Relaxed point defects in OAl2C7Si6 (Pmc21)

Each is one defect in a periodic cell, named by the atoms that it adds and removes. Nearby atoms may have rearranged, and its site needn't be the most stable one. Unless it was free, the lattice is the bulk crystal's, which may come from another functional.

One interstitial Al atom (Al25C84O12Si72, charge +3), loosely relaxed in r2SCAN:
193
Lattice="0 0 -10.1225 9.3305 0 -5.0613 0 -21.3961 0" pbc="T T T"
Al 6.228 -20.381 -13.377
Al 7.707 -1.847 -13.432
Al 9.31 -20.357 -13.317
Si 6.232 -9.819 -13.257
Si 7.79 -7.171 -13.266
Si 6.237 -4.515 -13.301
Si 7.778 -17.754 -13.25
Si 6.228 -15.112 -13.243
Si 7.786 -12.468 -13.247
O 6.216 -0.866 -12.763
C 7.759 -19.567 -12.712
O 9.136 -0.822 -12.652
C 6.225 -16.897 -12.608
C 4.676 -14.234 -12.615
C 7.784 -14.242 -12.614
C 6.231 -11.582 -12.622
C 4.676 -8.926 -12.629
C 7.787 -8.927 -12.63
C 6.235 -6.266 -12.643
C 7.792 -3.61 -12.635
Si 4.681 -3.66 -10.87
Al 3.128 -0.828 -10.9
Al 6.221 -0.832 -10.897
Al 1.574 -19.469 -10.802
Al 4.676 -19.476 -10.814
Al 7.777 -19.469 -10.802
Si 1.541 -3.608 -10.752
Si 7.809 -3.607 -10.751
Si 3.122 -16.856 -10.709
Si 6.229 -16.855 -10.707
Si 1.566 -14.225 -10.716
Si 4.676 -14.22 -10.713
Si 7.786 -14.223 -10.712
Si 3.121 -11.583 -10.72
Si 6.232 -11.583 -10.72
Si 1.566 -8.937 -10.729
Si 4.676 -8.941 -10.732
Si 7.786 -8.938 -10.731
Si 3.119 -6.288 -10.744
Si 6.234 -6.291 -10.745
Al 9.211 -0.905 -10.705
C 4.674 -1.801 -10.257
O 3.127 -20.525 -10.2
O 6.225 -20.526 -10.199
O 9.311 -20.533 -10.162
C 1.568 -17.713 -10.061
C 4.676 -17.721 -10.067
C 7.785 -17.713 -10.061
C 0.01 -15.095 -10.084
C 3.122 -15.093 -10.084
C 6.229 -15.093 -10.082
C 1.566 -12.449 -10.09
C 4.676 -12.445 -10.087
C 7.786 -12.448 -10.086
C 0.011 -9.794 -10.095
C 3.12 -9.793 -10.095
C 6.231 -9.794 -10.096
C 1.567 -7.131 -10.105
C 4.676 -7.133 -10.105
C 7.786 -7.134 -10.106
C 3.128 -4.439 -10.099
C 6.227 -4.448 -10.103
C 1.693 -1.816 -10.026
C 7.656 -1.818 -10.026
Al 3.402 -2.374 -8.869
Al 5.925 -2.347 -8.84
Al 3.104 -20.465 -8.277
Al 6.247 -20.461 -8.276
Si 1.564 -17.769 -8.188
Si 4.676 -17.794 -8.193
Si 7.787 -17.77 -8.189
Si 0.009 -15.115 -8.182
Si 3.124 -15.123 -8.182
Si 6.229 -15.123 -8.181
Si 1.564 -12.472 -8.188
Si 4.676 -12.472 -8.186
Si 7.787 -12.473 -8.185
Si 0.008 -9.828 -8.193
Si 3.116 -9.834 -8.194
Si 6.234 -9.833 -8.195
Si 1.551 -7.195 -8.205
Si 4.676 -7.223 -8.205
Si 7.8 -7.196 -8.205
Si 3.119 -4.648 -8.182
Si 6.237 -4.647 -8.189
Si 0.01 -4.517 -8.227
Al 8.084 -1.784 -8.055
Al 1.268 -1.777 -8.045
C 1.564 -19.599 -7.669
C 4.675 -19.646 -7.684
C 7.787 -19.599 -7.668
C 4.678 -3.598 -7.672
O 2.921 -0.89 -7.696
O 6.428 -0.888 -7.691
C 1.567 -14.247 -7.556
C 4.676 -14.246 -7.554
C 7.786 -14.247 -7.553
C 0.01 -11.589 -7.558
C 3.118 -11.593 -7.56
C 6.233 -11.592 -7.56
C 4.676 -8.957 -7.567
C 1.561 -8.941 -7.567
C 7.791 -8.942 -7.569
C 0.016 -6.271 -7.582
C 3.127 -6.343 -7.562
C 6.225 -6.342 -7.564
C 1.61 -3.646 -7.594
C 7.745 -3.647 -7.593
C 0.009 -16.902 -7.546
C 3.125 -16.918 -7.548
C 6.227 -16.918 -7.546
Al 1.564 -19.5 -5.76
Al 4.675 -19.511 -5.776
Al 7.788 -19.5 -5.759
Al 3.112 -0.916 -5.819
Al 6.24 -0.915 -5.811
Si 1.567 -14.227 -5.655
Si 4.676 -14.229 -5.653
Si 7.785 -14.226 -5.651
Si 0.01 -11.584 -5.657
Si 3.121 -11.586 -5.658
Si 6.232 -11.586 -5.659
Si 1.565 -8.938 -5.664
Si 4.676 -8.942 -5.663
Si 7.787 -8.938 -5.666
Si 0.014 -6.279 -5.68
Si 3.124 -6.286 -5.658
Si 6.229 -6.286 -5.659
Si 1.57 -3.606 -5.7
Si 4.675 -3.552 -5.731
Si 7.781 -3.607 -5.7
Si 0.012 -16.86 -5.646
Si 3.122 -16.872 -5.648
Si 6.23 -16.872 -5.647
C 1.508 -1.779 -5.239
C 4.675 -1.767 -5.196
C 7.842 -1.781 -5.236
O 3.106 -20.539 -5.146
O 6.246 -20.538 -5.144
C 0.017 -4.476 -5.063
C 3.127 -4.465 -5.083
C 6.224 -4.466 -5.084
C 1.563 -17.735 -5.003
C 4.676 -17.746 -5.008
C 7.79 -17.734 -5.004
C 0.012 -15.095 -5.022
C 3.121 -15.103 -5.024
C 6.23 -15.102 -5.023
C 1.566 -12.45 -5.029
C 4.676 -12.45 -5.028
C 7.785 -12.449 -5.026
C 0.01 -9.794 -5.033
C 3.12 -9.797 -5.035
C 6.232 -9.797 -5.035
C 1.566 -7.137 -5.042
C 4.677 -7.141 -5.038
C 7.787 -7.138 -5.044
Al 3.123 -20.382 -3.256
Al 1.645 -1.846 -3.312
Al 4.677 -1.842 -3.289
Al 0.04 -20.359 -3.195
Si 0.012 -4.518 -3.164
Si 3.115 -4.514 -3.177
Si 1.573 -17.755 -3.126
Si 4.676 -17.768 -3.131
Si 0.011 -15.116 -3.121
Si 3.125 -15.111 -3.122
Si 1.567 -12.467 -3.128
Si 4.676 -12.463 -3.126
Si 0.015 -9.828 -3.132
Si 3.12 -9.819 -3.134
Si 1.563 -7.172 -3.141
Si 4.676 -7.17 -3.139
C 1.593 -19.569 -2.589
C 4.675 -19.603 -2.603
C 4.676 -3.642 -2.569
O 3.135 -0.865 -2.642
C 0.012 -16.903 -2.486
C 3.127 -16.896 -2.487
C 1.567 -14.241 -2.495
C 0.013 -11.59 -2.497
C 3.121 -11.581 -2.499
C 1.566 -8.927 -2.506
C 0.006 -6.273 -2.521
C 3.118 -6.264 -2.519
C 1.559 -3.609 -2.512
O 0.213 -0.824 -2.53
Si 0.011 -16.861 -0.585
Si 0.01 -11.584 -0.596
Si 0.007 -6.279 -0.619
Al 0.136 -0.906 -0.584
O 0.04 -20.533 -0.04
C 0.004 -4.476 -0.002

One interstitial Al atom (Al25C84O12Si72, charge +2, atomic moments summing to 0.4 μB), loosely relaxed in r2SCAN:
193
Lattice="0 0 -10.1225 9.3305 0 -5.0613 0 -21.3961 0" pbc="T T T"
Al 6.237 -20.404 -13.367
Al 7.833 -1.877 -13.444
Al 9.312 -20.353 -13.277
Si 7.775 -17.749 -13.254
Si 7.785 -12.467 -13.254
Si 6.232 -9.816 -13.259
Si 7.792 -7.163 -13.261
Si 6.233 -4.514 -13.286
Si 6.226 -15.11 -13.249
O 6.24 -0.863 -12.76
C 7.752 -19.54 -12.716
C 6.222 -16.889 -12.614
C 4.675 -14.232 -12.622
C 7.784 -14.238 -12.621
C 6.232 -11.581 -12.627
C 4.675 -8.931 -12.632
C 7.787 -8.927 -12.633
C 6.229 -6.275 -12.64
C 7.768 -3.64 -12.611
O 9.137 -0.698 -12.528
Si 4.668 -3.654 -10.851
Al 6.24 -0.851 -10.9
Al 3.162 -0.836 -10.916
Al 1.572 -19.485 -10.791
Al 4.677 -19.487 -10.818
Al 7.783 -19.474 -10.803
Si 1.555 -3.609 -10.767
Si 3.122 -16.861 -10.713
Si 6.229 -16.859 -10.712
Si 1.566 -14.225 -10.719
Si 4.676 -14.221 -10.72
Si 7.786 -14.225 -10.719
Si 3.12 -11.581 -10.725
Si 6.232 -11.581 -10.726
Si 1.566 -8.932 -10.731
Si 4.677 -8.939 -10.734
Si 7.787 -8.932 -10.733
Si 3.12 -6.286 -10.742
Si 6.232 -6.285 -10.743
Si 7.804 -3.61 -10.74
Al 9.231 -0.904 -10.673
O 3.13 -20.53 -10.201
O 6.232 -20.53 -10.205
C 4.683 -1.796 -10.225
O 9.316 -20.515 -10.139
C 1.568 -17.714 -10.066
C 4.676 -17.726 -10.072
C 7.784 -17.713 -10.062
C 0.01 -15.095 -10.088
C 3.123 -15.094 -10.089
C 6.229 -15.093 -10.088
C 1.566 -12.448 -10.094
C 4.676 -12.446 -10.095
C 7.787 -12.449 -10.094
C 0.012 -9.795 -10.099
C 3.121 -9.795 -10.1
C 6.233 -9.796 -10.1
C 1.567 -7.134 -10.105
C 4.677 -7.14 -10.105
C 7.786 -7.134 -10.105
C 0.008 -4.465 -10.115
C 3.126 -4.458 -10.096
C 6.221 -4.451 -10.093
C 1.736 -1.826 -10.117
C 7.661 -1.823 -10.005
Al 3.379 -2.321 -8.814
Al 5.916 -2.339 -8.825
Al 3.085 -20.475 -8.266
Al 6.25 -20.462 -8.277
Si 1.565 -17.762 -8.19
Si 4.673 -17.802 -8.197
Si 7.788 -17.775 -8.188
Si 0.01 -15.113 -8.186
Si 3.125 -15.122 -8.187
Si 6.228 -15.126 -8.187
Si 1.566 -12.471 -8.193
Si 4.677 -12.471 -8.193
Si 7.787 -12.473 -8.193
Si 0.008 -9.823 -8.197
Si 3.117 -9.831 -8.198
Si 6.237 -9.833 -8.198
Si 1.55 -7.188 -8.202
Si 4.678 -7.222 -8.205
Si 7.802 -7.192 -8.204
Si 3.124 -4.649 -8.179
Si 6.235 -4.645 -8.182
Si 0.014 -4.485 -8.212
Al 1.103 -1.848 -8.192
Al 8.094 -1.784 -8.039
C 4.67 -19.652 -7.688
C 1.567 -19.565 -7.665
C 7.788 -19.594 -7.658
C 4.68 -3.594 -7.667
O 2.842 -0.876 -7.696
O 6.432 -0.875 -7.698
C 0.008 -16.893 -7.55
C 3.127 -16.91 -7.552
C 6.225 -16.919 -7.553
C 1.568 -14.244 -7.56
C 4.677 -14.244 -7.56
C 7.785 -14.248 -7.56
C 0.01 -11.588 -7.566
C 3.12 -11.592 -7.565
C 6.234 -11.593 -7.565
C 4.679 -8.961 -7.568
C 1.563 -8.942 -7.57
C 7.791 -8.943 -7.569
C 3.133 -6.352 -7.56
C 0.018 -6.268 -7.582
C 6.226 -6.345 -7.558
C 1.638 -3.654 -7.585
C 7.747 -3.654 -7.59
Al 1.562 -19.498 -5.754
Al 4.672 -19.523 -5.775
Al 3.068 -0.934 -5.825
Al 6.219 -0.92 -5.821
Al 7.79 -19.511 -5.744
Si 3.122 -16.873 -5.652
Si 6.23 -16.876 -5.653
Si 1.567 -14.228 -5.658
Si 4.676 -14.229 -5.659
Si 7.785 -14.229 -5.658
Si 0.011 -11.582 -5.664
Si 3.121 -11.584 -5.663
Si 6.232 -11.583 -5.663
Si 1.566 -8.933 -5.668
Si 4.676 -8.939 -5.665
Si 7.787 -8.932 -5.666
Si 0.014 -6.272 -5.683
Si 3.124 -6.282 -5.656
Si 6.228 -6.281 -5.653
Si 1.573 -3.592 -5.691
Si 4.675 -3.55 -5.73
Si 7.777 -3.601 -5.699
Si 0.011 -16.862 -5.649
C 7.804 -1.782 -5.271
C 1.505 -1.791 -5.17
C 4.652 -1.763 -5.212
O 3.099 -20.536 -5.149
O 6.24 -20.537 -5.144
C 0.017 -4.478 -5.058
C 3.132 -4.468 -5.078
C 6.22 -4.468 -5.074
C 1.564 -17.728 -5.004
C 4.675 -17.748 -5.016
C 7.789 -17.731 -5.009
C 0.012 -15.094 -5.027
C 3.123 -15.101 -5.029
C 6.23 -15.103 -5.029
C 1.567 -12.45 -5.034
C 7.786 -12.45 -5.033
C 4.677 -12.45 -5.034
C 0.01 -9.796 -5.038
C 3.12 -9.798 -5.038
C 6.233 -9.798 -5.038
C 1.564 -7.139 -5.042
C 4.676 -7.146 -5.037
C 7.787 -7.137 -5.041
Al 3.126 -20.393 -3.258
Al 1.66 -1.855 -3.264
Al 4.718 -1.845 -3.304
Al 0.043 -20.367 -3.179
Si 0.012 -4.521 -3.163
Si 3.116 -4.515 -3.175
Si 1.574 -17.761 -3.127
Si 4.678 -17.775 -3.136
Si 0.012 -15.118 -3.125
Si 3.125 -15.114 -3.127
Si 1.567 -12.468 -3.132
Si 4.675 -12.462 -3.132
Si 0.014 -9.825 -3.136
Si 3.119 -9.817 -3.137
Si 1.562 -7.168 -3.141
Si 4.675 -7.171 -3.137
C 1.598 -19.568 -2.583
C 4.68 -19.603 -2.611
C 4.672 -3.638 -2.556
O 3.167 -0.855 -2.648
C 0.013 -16.902 -2.489
C 3.129 -16.896 -2.492
C 1.567 -14.241 -2.499
C 0.012 -11.59 -2.504
C 3.12 -11.582 -2.504
C 1.565 -8.929 -2.509
C 0.005 -6.277 -2.516
C 3.119 -6.271 -2.518
C 1.56 -3.636 -2.514
O 0.215 -0.814 -2.526
Si 0.01 -16.864 -0.589
Si 0.011 -11.582 -0.602
Si 0.008 -6.266 -0.611
Al 0.127 -0.936 -0.553
O 0.04 -20.542 -0.022

One interstitial Si atom (Al24C84O12Si73, charge +4), loosely relaxed in r2SCAN:
193
Lattice="0 0 -10.1225 9.3305 0 -5.0613 0 -21.3961 0" pbc="T T T"
Al 6.22 -20.363 -13.369
Al 7.794 -1.852 -13.44
Al 9.327 -20.418 -13.32
Si 6.22 -9.829 -13.266
Si 7.785 -7.186 -13.278
Si 6.219 -4.532 -13.299
Si 7.777 -17.769 -13.237
Si 6.22 -15.119 -13.236
Si 7.775 -12.471 -13.249
O 6.22 -0.869 -12.811
C 7.774 -19.605 -12.702
C 7.791 -3.643 -12.694
O 9.291 -0.884 -12.725
C 6.221 -16.909 -12.595
C 4.666 -14.247 -12.608
C 7.776 -14.246 -12.608
C 6.22 -11.593 -12.623
C 4.667 -8.941 -12.637
C 7.774 -8.942 -12.637
C 6.221 -6.28 -12.646
Al 6.219 -0.724 -10.978
Si 4.505 -3.696 -10.885
Si 7.933 -3.695 -10.885
Al 1.558 -19.501 -10.798
Al 4.65 -19.468 -10.796
Al 7.791 -19.469 -10.796
Si 3.09 -6.315 -10.761
Si 6.22 -6.346 -10.765
Si 1.534 -3.608 -10.773
Al 3.143 -0.921 -10.798
Al 9.294 -0.922 -10.796
Si 3.108 -16.863 -10.696
Si 6.22 -16.861 -10.696
Si 1.556 -14.231 -10.708
Si 4.666 -14.23 -10.708
Si 7.776 -14.23 -10.708
Si 3.113 -11.592 -10.721
Si 6.221 -11.594 -10.723
Si 1.553 -8.955 -10.738
Si 4.667 -8.954 -10.74
Si 7.775 -8.954 -10.74
O 3.142 -20.557 -10.172
O 9.299 -20.558 -10.172
O 6.22 -20.499 -10.169
C 1.604 -1.809 -10.216
C 4.754 -1.817 -10.175
C 7.682 -1.817 -10.176
C 1.56 -17.735 -10.052
C 7.777 -17.715 -10.05
C 0.002 -15.103 -10.074
C 3.11 -15.097 -10.074
C 6.221 -15.096 -10.073
C 1.556 -12.454 -10.086
C 4.667 -12.454 -10.086
C 7.776 -12.454 -10.085
C -0.001 -9.809 -10.101
C 3.112 -9.803 -10.1
C 6.221 -9.805 -10.101
C 1.549 -7.162 -10.117
C 4.664 -7.141 -10.113
C 7.777 -7.141 -10.113
C 3.07 -4.517 -10.126
C 6.219 -4.445 -10.123
C 4.665 -17.715 -10.05
Si 6.219 -2.713 -9.591
Al 3.099 -20.4 -8.265
Al 6.22 -20.375 -8.251
Al 1.543 -1.862 -8.29
Si 1.552 -17.774 -8.177
Si 4.661 -17.764 -8.177
Si 7.779 -17.764 -8.177
Si 0 -15.12 -8.175
Si 3.109 -15.12 -8.175
Si 6.22 -15.121 -8.173
Si 1.556 -12.474 -8.187
Si 4.665 -12.475 -8.186
Si 7.777 -12.475 -8.186
Si 0 -9.83 -8.202
Si 3.11 -9.838 -8.2
Si 6.221 -9.835 -8.2
Si 1.554 -7.192 -8.218
Si 4.654 -7.205 -8.209
Si 7.788 -7.205 -8.209
Si 0.029 -4.541 -8.248
Si 3.092 -4.542 -8.224
Si 6.222 -4.613 -8.083
Al 4.61 -1.788 -8.023
Al 7.828 -1.79 -8.017
C 4.654 -19.588 -7.654
C 7.786 -19.588 -7.655
O 3.066 -0.845 -7.653
C 1.546 -19.597 -7.648
C 0.001 -11.594 -7.558
C 3.109 -11.6 -7.559
C 6.221 -11.597 -7.561
C 4.661 -8.955 -7.576
C 7.78 -8.954 -7.576
C 1.558 -8.947 -7.575
C 0.003 -6.293 -7.596
C 3.114 -6.299 -7.594
C 6.221 -6.348 -7.572
C 9.328 -6.3 -7.594
C 1.561 -3.656 -7.585
C 4.664 -3.691 -7.586
C 7.779 -3.695 -7.582
O 6.218 -0.778 -7.61
C 0 -16.907 -7.534
C 3.106 -16.907 -7.534
C 6.221 -16.908 -7.533
C 1.554 -14.248 -7.546
C 4.665 -14.249 -7.547
C 7.777 -14.249 -7.547
Al 1.552 -19.501 -5.737
Al 4.65 -19.49 -5.746
Al 7.791 -19.49 -5.747
Si 0 -11.593 -5.66
Si 3.111 -11.595 -5.66
Si 6.221 -11.596 -5.661
Si 1.56 -8.954 -5.676
Si 4.664 -8.953 -5.674
Si 7.777 -8.953 -5.675
Si 0.02 -6.314 -5.7
Si 3.111 -6.296 -5.691
Si 6.22 -6.31 -5.664
Si 1.575 -3.608 -5.71
Si 4.662 -3.624 -5.69
Si 7.78 -3.625 -5.688
Al 3.047 -0.897 -5.721
Al 6.219 -0.871 -5.714
Si 0.002 -16.863 -5.635
Si 3.107 -16.87 -5.635
Si 6.221 -16.871 -5.634
Si 1.555 -14.231 -5.647
Si 4.665 -14.234 -5.647
Si 7.776 -14.235 -5.647
C 1.505 -1.81 -5.154
C 4.643 -1.791 -5.249
C 7.795 -1.79 -5.25
O 3.101 -20.534 -5.107
O 6.22 -20.511 -5.117
C 1.561 -7.161 -5.055
C 4.664 -7.154 -5.052
C 7.778 -7.155 -5.053
C 0.038 -4.516 -5.064
C 3.108 -4.495 -5.075
C 6.22 -4.489 -5.066
C 1.551 -17.735 -4.991
C 4.664 -17.733 -4.988
C 7.778 -17.733 -4.988
C 0.002 -15.098 -5.013
C 3.109 -15.102 -5.013
C 6.221 -15.104 -5.012
C 1.555 -12.454 -5.024
C 4.666 -12.458 -5.025
C 7.775 -12.458 -5.025
C 0 -9.803 -5.039
C 3.112 -9.81 -5.039
C 6.22 -9.808 -5.043
Al 4.646 -1.852 -3.318
Al 0.009 -20.4 -3.204
Al 3.112 -20.418 -3.197
Si 1.555 -7.193 -3.156
Si 4.655 -7.186 -3.155
Si 0.018 -4.543 -3.161
Si 3.079 -4.54 -3.187
Al 1.565 -1.862 -3.228
Si 1.557 -17.774 -3.115
Si 4.663 -17.769 -3.114
Si 0.002 -15.12 -3.113
Si 3.111 -15.12 -3.114
Si 1.557 -12.474 -3.126
Si 4.666 -12.473 -3.126
Si 0.002 -9.837 -3.138
Si 3.11 -9.832 -3.14
C 1.563 -19.597 -2.586
C 4.666 -19.605 -2.58
C 4.649 -3.643 -2.57
O 3.149 -0.883 -2.602
O 0.044 -0.845 -2.591
C 0.004 -16.906 -2.472
C 3.11 -16.907 -2.473
C 1.557 -14.247 -2.485
C 0.002 -11.6 -2.498
C 3.112 -11.595 -2.497
C 1.555 -8.948 -2.514
C 3.107 -6.294 -2.535
C 1.549 -3.656 -2.525
Al 0.062 -0.897 -0.659
Si 0.004 -16.871 -0.574
Si 0 -11.596 -0.599
Si 0.001 -6.295 -0.631
O 0.009 -20.533 -0.045
C 0.003 -4.494 -0.012

One interstitial Si atom (Al24C84O12Si73, charge +2), loosely relaxed in r2SCAN:
193
Lattice="0 0 -10.1225 9.3305 0 -5.0613 0 -21.3961 0" pbc="T T T"
Al 7.791 -1.899 -13.356
Al 6.22 -20.504 -13.287
Si 7.791 -17.767 -13.269
Si 6.22 -15.099 -13.26
Si 7.776 -12.452 -13.265
Si 6.22 -9.806 -13.258
Si 9.329 -9.806 -13.256
Si 7.775 -7.162 -13.249
Si 6.22 -4.522 -13.242
C 7.791 -19.595 -12.799
O 6.221 -0.891 -12.718
C 6.219 -16.904 -12.649
C 4.663 -14.242 -12.642
C 7.778 -14.242 -12.641
C 6.22 -11.589 -12.636
C 9.328 -11.586 -12.633
C 4.665 -8.936 -12.626
C 7.774 -8.936 -12.626
C 6.22 -6.289 -12.618
C 4.663 -3.66 -12.596
C 7.778 -3.659 -12.596
Al 4.636 -19.535 -10.883
Al 7.805 -19.534 -10.881
Al 6.22 -1.025 -10.853
Al 1.528 -19.528 -10.832
Si 3.079 -16.852 -10.769
Si 6.22 -16.859 -10.765
Al 3.107 -0.963 -10.81
Si 1.555 -14.199 -10.741
Si 4.659 -14.213 -10.743
Si 7.78 -14.212 -10.743
Si 3.111 -11.564 -10.732
Si 6.219 -11.568 -10.734
Si 9.328 -11.564 -10.731
Si 1.556 -8.922 -10.723
Si 4.665 -8.92 -10.725
Si 7.774 -8.92 -10.724
Si 3.11 -6.272 -10.717
Si 6.22 -6.271 -10.717
Si 1.554 -3.611 -10.724
Si 4.662 -3.618 -10.72
Si 7.778 -3.618 -10.72
O 6.22 -20.541 -10.298
O 3.112 -20.522 -10.222
O 9.328 -20.52 -10.222
C 4.649 -17.735 -10.158
C 7.791 -17.732 -10.16
C 1.557 -1.791 -10.199
C 4.662 -1.785 -10.185
C 7.778 -1.785 -10.185
C 1.556 -17.737 -10.108
C 0.008 -15.084 -10.119
C 3.106 -15.096 -10.118
C 6.22 -15.11 -10.112
C 4.666 -12.455 -10.106
C 7.773 -12.454 -10.105
C 1.557 -12.442 -10.105
C 0 -9.798 -10.097
C 3.112 -9.799 -10.097
C 6.22 -9.801 -10.098
C 9.327 -9.799 -10.096
C 1.557 -7.148 -10.089
C 4.666 -7.145 -10.09
C 7.775 -7.145 -10.09
C 0.005 -4.491 -10.082
C 3.108 -4.483 -10.082
C 6.22 -4.482 -10.082
Al 6.22 -20.686 -8.478
Si 4.508 -17.718 -8.35
Si 7.934 -17.719 -8.352
Al 0.034 -20.474 -8.27
Al 3.126 -20.475 -8.303
Al 9.314 -20.474 -8.301
Al 1.556 -1.884 -8.285
Al 4.648 -1.921 -8.273
Al 7.794 -1.92 -8.273
Si 1.536 -17.787 -8.233
Si 0.003 -15.104 -8.217
Si 3.092 -15.092 -8.219
Si 6.22 -15.088 -8.225
Si 4.666 -12.454 -8.206
Si 7.773 -12.455 -8.205
Si 1.553 -12.447 -8.205
Si 3.111 -9.808 -8.195
Si 6.22 -9.809 -8.196
Si 9.329 -9.809 -8.195
Si 1.554 -7.167 -8.187
Si 4.665 -7.167 -8.187
Si 7.776 -7.167 -8.187
Si 0.003 -4.523 -8.181
Si 3.106 -4.531 -8.182
Si 6.22 -4.534 -8.182
C 1.593 -19.592 -7.697
C 4.726 -19.61 -7.733
C 7.712 -19.608 -7.736
O 0.005 -0.859 -7.659
O 3.131 -0.846 -7.661
O 9.31 -0.846 -7.661
C 6.22 -16.966 -7.583
C 0.011 -16.895 -7.584
C 3.075 -16.886 -7.582
C 4.667 -14.261 -7.579
C 7.773 -14.261 -7.578
C 1.551 -14.232 -7.581
C 3.112 -11.592 -7.571
C 6.22 -11.594 -7.573
C 9.328 -11.593 -7.571
C 1.555 -8.941 -7.563
C 4.665 -8.941 -7.564
C 7.775 -8.941 -7.564
C 0.001 -6.29 -7.557
C 3.108 -6.296 -7.557
C 6.22 -6.298 -7.557
O 6.221 -0.908 -7.649
C 1.559 -3.655 -7.54
C 4.664 -3.683 -7.538
C 7.777 -3.682 -7.538
Si 6.221 -18.748 -7.092
Al 1.582 -19.528 -5.772
Si 0.032 -16.851 -5.707
Si 3.095 -16.849 -5.667
Si 1.553 -14.199 -5.68
Si 4.66 -14.21 -5.672
Si 7.779 -14.21 -5.671
Si 3.109 -11.564 -5.669
Si 6.219 -11.567 -5.67
Si 1.553 -8.922 -5.662
Si 4.664 -8.922 -5.663
Si 7.775 -8.922 -5.662
Si 0 -6.272 -5.655
Si 3.106 -6.275 -5.655
Si 6.22 -6.276 -5.654
Si 1.555 -3.611 -5.662
Si 4.659 -3.632 -5.663
Si 7.781 -3.632 -5.663
Al 0.002 -0.963 -5.748
Al 3.111 -0.966 -5.743
Al 6.22 -1.021 -5.712
Al 9.329 -0.966 -5.742
Al 4.702 -19.56 -5.572
Al 7.736 -19.56 -5.563
Si 6.22 -16.849 -5.553
O 3.116 -20.538 -5.134
O 9.325 -20.538 -5.133
C 0.003 -15.096 -5.056
C 3.101 -15.083 -5.057
C 1.553 -1.79 -5.137
C 4.649 -1.824 -5.143
C 7.791 -1.824 -5.142
O 6.22 -20.685 -5.023
C 1.556 -17.738 -5.045
C 4.619 -17.686 -5.012
C 7.822 -17.685 -5.01
C 6.22 -15.077 -5.041
C 1.552 -12.442 -5.044
C 4.663 -12.449 -5.046
C 7.776 -12.448 -5.046
C 3.109 -9.798 -5.036
C 6.22 -9.801 -5.037
C 1.553 -7.148 -5.027
C 4.663 -7.148 -5.029
C 7.777 -7.148 -5.029
C 0.002 -4.483 -5.021
C 3.104 -4.491 -5.02
C 6.22 -4.49 -5.021
Al 3.076 -20.473 -3.211
Si 1.574 -17.789 -3.171
Si 0.017 -15.091 -3.159
Si 3.106 -15.104 -3.156
Al 1.555 -1.883 -3.223
Al 4.651 -1.899 -3.233
Si 4.649 -17.768 -3.148
Si 4.664 -12.452 -3.143
Si 1.556 -12.447 -3.144
Si 3.11 -9.806 -3.134
Si 1.555 -7.167 -3.125
Si 4.665 -7.162 -3.127
Si 0.004 -4.531 -3.12
Si 3.107 -4.523 -3.12
C 4.65 -19.595 -2.676
C 1.518 -19.592 -2.633
O 3.107 -0.859 -2.598
C 0.037 -16.885 -2.521
C 3.1 -16.895 -2.524
C 1.559 -14.232 -2.519
C 3.111 -11.587 -2.511
C 1.555 -8.941 -2.502
C 0.002 -6.296 -2.496
C 3.109 -6.291 -2.495
C 1.552 -3.656 -2.479
Si 0.015 -16.851 -0.605
Si -0.001 -11.564 -0.608
Si 0.003 -6.275 -0.593
